Relaxed structures: Cc Ga2Se3(010) on F-43m ScNiSb(110)

2 cells of Ga2Se3(010) on 3 of ScNiSb(110), with [101] along [1-1-2]; the film is strained by −3.0% and −4.5% in the plane and +2.5% along its normal. The learned potential PET-MAD placed the film on the substrate, for up to three pairs of terminations. DFT then relaxed up to 6 Å on each side of the interface, with the rest of the substrate held and the rest of the film rigid, and the same atoms of each slab alone.

The interface (32 Ga, 33 Ni, 33 Sb, 33 Sc and 48 Se atoms), relaxed in r2SCAN+rVV10:
179
Lattice="4.2891 6.0657 0 -8.5783 6.0657 0 0 0 60.48" pbc="T T F"
Sb 0 3.015 7.201
Sb -4.289 9.081 7.201
Sb 0 9.081 7.201
Sc -4.288 6.031 7.403
Sc 0.001 6.031 7.403
Sc -4.288 12.096 7.403
Ni -2.145 4.454 7.503
Ni 2.144 4.454 7.503
Ni -2.145 10.52 7.503
Ni 0 1.508 9.498
Sc -2.142 3.027 9.453
Sb -6.434 6.076 9.483
Sb -2.145 6.076 9.483
Sb 2.144 6.076 9.483
Ni -4.289 7.574 9.498
Ni 0 7.574 9.498
Sc -6.431 9.093 9.453
Sc -2.142 9.093 9.453
Sc 0.002 0.001 11.618
Sb -4.29 3.034 11.616
Sb -0.001 3.034 11.616
Ni -2.145 4.547 11.618
Ni 2.144 4.547 11.618
Sc -4.287 6.067 11.618
Sc 0.002 6.067 11.618
Sb -4.29 9.1 11.616
Ni -2.145 10.612 11.618
Ni 0 1.516 13.744
Sc -2.145 3.033 13.744
Sc 2.145 3.033 13.744
Sb -6.434 6.066 13.744
Sb -2.145 6.066 13.744
Sb 2.145 6.066 13.744
Ni -4.289 7.582 13.744
Ni 0 7.582 13.744
Sc -2.145 9.099 13.744
Sc 0 0 15.889
Sb -4.289 3.033 15.889
Sb 0 3.033 15.889
Ni -6.434 4.549 15.889
Ni -2.145 4.549 15.889
Ni 2.145 4.549 15.889
Sc -4.289 6.066 15.889
Sc 0 6.066 15.889
Sb -4.289 9.099 15.889
Ni 0 1.516 18.033
Sc -2.145 3.033 18.033
Sc 2.145 3.033 18.033
Sb -6.434 6.066 18.033
Sb -2.145 6.066 18.033
Sb 2.145 6.066 18.033
Ni -4.289 7.582 18.033
Ni 0 7.582 18.033
Sc -2.145 9.099 18.033
Sc 0 0 20.178
Sb -4.289 3.033 20.178
Sb 0 3.033 20.178
Ni -6.434 4.549 20.178
Ni -2.145 4.549 20.178
Ni 2.145 4.549 20.178
Sc -4.289 6.066 20.178
Sc 0 6.066 20.178
Sb -4.289 9.099 20.178
Ni 0 1.516 22.322
Sc -2.145 3.033 22.322
Sc 2.145 3.033 22.322
Sb -6.434 6.066 22.322
Sb -2.145 6.066 22.322
Sb 2.145 6.066 22.322
Ni -4.289 7.582 22.322
Ni 0 7.582 22.322
Sc -2.145 9.099 22.322
Sb -0.005 3.023 24.445
Ni 2.137 4.55 24.438
Sb -4.284 9.095 24.433
Ni -2.139 4.541 24.456
Sc -4.289 6.053 24.467
Sc -0.001 6.06 24.485
Sb -0.006 9.085 24.476
Ni -2.141 10.607 24.452
Sc -4.29 12.113 24.47
Sc -6.431 9.056 26.545
Ni -0.005 1.473 26.589
Sc -2.147 2.978 26.591
Sb -2.121 6.044 26.615
Sb -6.435 6.07 26.614
Sb 2.123 6.06 26.606
Ni -4.265 7.57 26.554
Sc -2.159 9.087 26.598
Ni -0.017 7.556 26.707
Sb -0.021 3.074 28.613
Ni 2.083 4.528 28.576
Sb -4.26 9.182 28.633
Sb -4.309 3.193 28.676
Ni -2.137 4.463 28.652
Ni -6.368 4.625 28.701
Sc -4.225 6.216 28.791
Sc 4.203 6.052 28.922
Sc 0.005 6.08 29.07
Se -2.252 5.891 30.556
Ga 2.13 4.462 30.812
Ga -6.16 5.594 30.843
Se 0.659 8.03 31
Se -6.055 8.126 31.506
Se -4.165 11.363 31.554
Ga -2.88 5.78 32.95
Se -3.02 8.229 33.014
Ga -0.656 8.73 32.983
Se -5.17 5.061 33.074
Se 1.146 5.104 33.068
Se -1.004 2.207 33.25
Ga 1.335 2.714 33.424
Ga 3.363 5.897 33.618
Se -1.849 5.385 35.045
Se 0.258 7.978 35.195
Ga -3.949 8.991 35.169
Ga -1.926 3.081 35.303
Se -6.126 7.884 35.334
Se -3.929 11.298 35.427
Se -0.819 1.894 37.154
Ga 1.356 2.938 37.191
Se -5.013 5.25 37.173
Se 1.421 5.25 37.173
Se -2.964 7.96 37.154
Ga -0.789 9.004 37.191
Se -1.989 5.162 39.079
Se -4.134 11.228 39.079
Ga -1.815 2.759 39.21
Ga -6.105 5.792 39.166
Ga 0.329 5.792 39.166
Ga -3.96 8.825 39.21
Se -6.278 8.196 39.298
Se 0.156 8.196 39.298
Se -0.722 2.218 41.204
Se -5.108 4.927 41.223
Se 1.326 4.928 41.223
Ga -2.934 5.972 41.186
Ga 3.5 5.972 41.186
Se -2.866 8.283 41.204
Se -1.891 4.927 43.13
Se -6.085 8.283 43.149
Se 0.349 8.283 43.149
Se -4.036 10.993 43.13
Ga -6.15 5.971 43.168
Ga 0.283 5.971 43.168
Se -0.917 2.129 45.055
Ga 1.401 2.759 45.143
Se -3.062 8.195 45.055
Ga -0.744 8.825 45.143
Ga -2.888 5.792 45.187
Ga 3.546 5.792 45.187
Se -5.206 5.163 45.275
Se 1.228 5.163 45.275
Ga -1.861 2.939 47.162
Se -1.794 5.251 47.181
Se -6.18 7.96 47.199
Se 0.253 7.96 47.199
Ga -4.006 9.005 47.162
Se -3.939 11.316 47.181
Se -0.814 1.893 49.1
Se -5.046 5.249 49.127
Se 1.388 5.249 49.127
Se -2.959 7.959 49.1
Ga 1.374 2.936 49.161
Ga -0.771 9.002 49.161
Se -1.967 5.164 50.903
Se -4.112 11.23 50.903
Ga -1.834 2.782 51.141
Ga -3.979 8.848 51.141
Ga -6.062 5.732 51.19
Ga 0.372 5.732 51.19
Se -6.272 8.17 51.252
Se 0.162 8.17 51.252
Ga -3.293 6.057 52.692
Ga 3.14 6.057 52.692
Se -0.719 2.207 53.146
Se -2.864 8.273 53.146
Se -5.239 5.023 53.308
Se 1.195 5.023 53.308

The strained slab of Cc Ga2Se3(010) alone (32 Ga and 48 Se atoms), relaxed in r2SCAN+rVV10:
80
Lattice="4.2891 6.0657 0 -8.5783 6.0657 0 0 0 35.84" pbc="T T F"
Se -2.031 4.963 6.79
Se -4.176 11.029 6.79
Se -6.088 8.245 6.94
Se 0.346 8.245 6.941
Ga -6.519 6.023 7.373
Ga -0.086 6.023 7.373
Se -0.926 2.069 8.845
Se -3.071 8.135 8.845
Ga -2.847 5.701 8.911
Ga 3.587 5.701 8.911
Ga 1.367 2.742 8.954
Ga -0.778 8.808 8.954
Se -5.187 5.129 9.163
Se 1.247 5.129 9.163
Ga -1.857 2.897 10.948
Ga -4.002 8.963 10.948
Se -1.821 5.213 10.967
Se -6.189 7.915 10.987
Se 0.245 7.915 10.987
Se -3.966 11.279 10.967
Se -0.827 1.852 12.898
Ga 1.347 2.896 12.935
Se -5.021 5.207 12.917
Se 1.413 5.207 12.917
Se -2.972 7.917 12.898
Ga -0.797 8.961 12.935
Se -1.998 5.119 14.823
Se -4.142 11.185 14.823
Ga -6.113 5.749 14.91
Ga 0.32 5.749 14.91
Ga -1.824 2.716 14.954
Se -6.286 8.153 15.043
Se 0.147 8.153 15.043
Ga -3.968 8.782 14.954
Se -0.73 2.175 16.948
Ga -2.942 5.929 16.93
Ga 3.492 5.929 16.93
Se -2.875 8.241 16.948
Se -5.116 4.885 16.967
Se 1.317 4.885 16.967
Se -1.9 4.884 18.874
Ga -6.159 5.928 18.912
Ga 0.275 5.928 18.912
Se -6.093 8.24 18.893
Se 0.341 8.24 18.893
Se -4.044 10.95 18.874
Se -0.925 2.086 20.799
Se -3.07 8.152 20.799
Ga 1.393 2.716 20.887
Ga -2.896 5.749 20.931
Ga 3.538 5.749 20.931
Ga -0.752 8.782 20.887
Se -5.214 5.12 21.019
Se 1.22 5.12 21.019
Ga -1.87 2.896 22.906
Se -1.803 5.208 22.925
Se -6.189 7.917 22.944
Se 0.245 7.917 22.944
Ga -4.014 8.962 22.906
Se -3.947 11.274 22.925
Se -0.822 1.851 24.844
Se -2.967 7.916 24.844
Ga 1.365 2.893 24.905
Se -5.054 5.206 24.871
Se 1.38 5.206 24.871
Ga -0.779 8.959 24.905
Se -1.975 5.121 26.647
Se -4.12 11.187 26.647
Ga -1.842 2.739 26.885
Ga -6.071 5.689 26.934
Ga 0.363 5.689 26.934
Ga -3.987 8.805 26.885
Se -6.28 8.127 26.997
Se 0.153 8.127 26.997
Ga -3.302 6.015 28.436
Ga 3.132 6.015 28.436
Se -0.728 2.164 28.89
Se -2.872 8.23 28.89
Se -5.248 4.98 29.052
Se 1.186 4.98 29.052
